Relaxed structures: Fm-3m PbTe(100) on P41212 TeO2(101)

2 cells of PbTe(100) on 1 of TeO2(101), with [011] along [010]; the film is strained by +3.8% and −2.5% in the plane and +0.1% along its normal. The learned potential PET-MAD placed the film on the substrate, for up to three pairs of terminations. DFT then relaxed up to 6 Å on each side of the interface, with the rest of the substrate held and the rest of the film rigid, and the same atoms of each slab alone.

The interface (40 O, 14 Pb and 34 Te atoms), relaxed in r2SCAN+rVV10:
88
Lattice="4.7759 0 0 0 8.9761 0 0 0 56" pbc="T T F"
O 3.868 0.232 7.434
Te 4.733 7.467 7.535
O 0.721 5.413 7.677
O 4.028 2.971 7.934
Te 2.676 1.696 8.264
O 3.372 6.709 8.614
O 1.035 8.15 9.023
Te 0.17 4.393 9.159
O 1.564 3.124 9.415
O 3.112 1.051 10.002
O 1.621 5.573 10.306
Te 2.272 7.318 10.297
Te 4.685 1.395 11.446
O 0.658 7.744 11.607
O 4.13 3.183 11.658
O 3.628 5.796 12.165
Te 2.497 4.29 12.467
O 3.543 0.507 12.67
O 1.155 1.86 13.09
Te 0.109 7.053 13.293
O 1.233 5.567 13.58
O 1.731 8.14 14.103
O 3.044 3.693 14.169
Te 2.279 0.957 14.304
Te 4.667 3.952 15.5
O 0.656 1.215 15.635
O 4.119 5.744 15.7
O 3.62 8.317 16.224
Te 2.497 6.831 16.511
O 3.543 3.049 16.714
O 1.155 4.401 17.134
Te 0.109 0.618 17.337
O 1.233 8.109 17.624
O 1.731 1.705 18.147
O 3.044 6.234 18.212
Te 2.279 3.498 18.348
Te 4.667 6.493 19.543
O 0.656 3.756 19.679
O 4.119 8.285 19.744
O 3.62 1.882 20.267
Te 2.497 0.396 20.554
O 3.543 5.59 20.758
O 1.155 6.942 21.177
Te 0.112 3.168 21.4
O 1.236 1.666 21.685
O 1.74 4.258 22.204
O 3.037 8.729 22.25
Te 2.292 6.049 22.398
Te 4.686 0.108 23.522
O 4.077 1.861 23.669
O 0.73 6.365 23.815
O 3.83 4.386 24.418
Te 2.539 3.016 24.723
O 3.534 8.208 24.807
O 1.103 0.617 25.165
Te 0.232 5.715 25.53
O 1.498 4.366 25.866
O 3.119 2.221 26.313
Te 2.358 8.782 26.305
O 1.702 7.002 26.355
Pb 2.839 2.612 28.762
Te 0.333 0.361 28.927
Te 0.303 4.845 29.048
Pb 2.75 6.914 29.214
Pb 0.379 0.387 32.139
Te 2.709 2.591 32.154
Pb 0.354 4.773 32.197
Te 2.699 7.085 32.23
Te 0.32 0.364 35.45
Pb 2.708 2.608 35.45
Te 0.32 4.852 35.45
Pb 2.708 7.096 35.45
Pb 0.32 0.364 38.707
Te 2.708 2.608 38.707
Pb 0.32 4.852 38.707
Te 2.708 7.096 38.707
Te 0.32 0.364 41.964
Pb 2.708 2.608 41.964
Te 0.32 4.852 41.964
Pb 2.708 7.096 41.964
Te 2.707 2.603 45.259
Te 2.707 7.091 45.259
Pb 0.326 0.365 45.353
Pb 0.326 4.854 45.353
Pb 2.701 2.619 48.324
Pb 2.701 7.108 48.324
Te 0.315 0.366 48.47
Te 0.315 4.854 48.47

The strained slab of Fm-3m PbTe(100) alone (14 Pb and 14 Te atoms), relaxed in r2SCAN+rVV10:
28
Lattice="4.7759 0 0 0 8.9761 0 0 0 33.6" pbc="T T F"
Te 0.393 0.376 7.058
Te 0.393 4.864 7.058
Pb 2.604 2.619 7.218
Pb 2.604 7.108 7.218
Pb 0.345 0.377 10.172
Pb 0.345 4.865 10.172
Te 2.783 2.622 10.265
Te 2.783 7.11 10.265
Te 0.345 0.379 13.541
Pb 2.733 2.623 13.541
Te 0.345 4.867 13.541
Pb 2.733 7.111 13.541
Pb 0.345 0.379 16.798
Te 2.733 2.623 16.798
Pb 0.345 4.867 16.798
Te 2.733 7.111 16.798
Te 0.345 0.379 20.056
Pb 2.733 2.623 20.056
Te 0.345 4.867 20.056
Pb 2.733 7.111 20.056
Pb 0.351 0.381 23.445
Te 2.731 2.618 23.35
Pb 0.351 4.869 23.445
Te 2.731 7.106 23.35
Pb 2.726 2.635 26.415
Pb 2.726 7.123 26.415
Te 0.34 0.382 26.561
Te 0.34 4.87 26.561
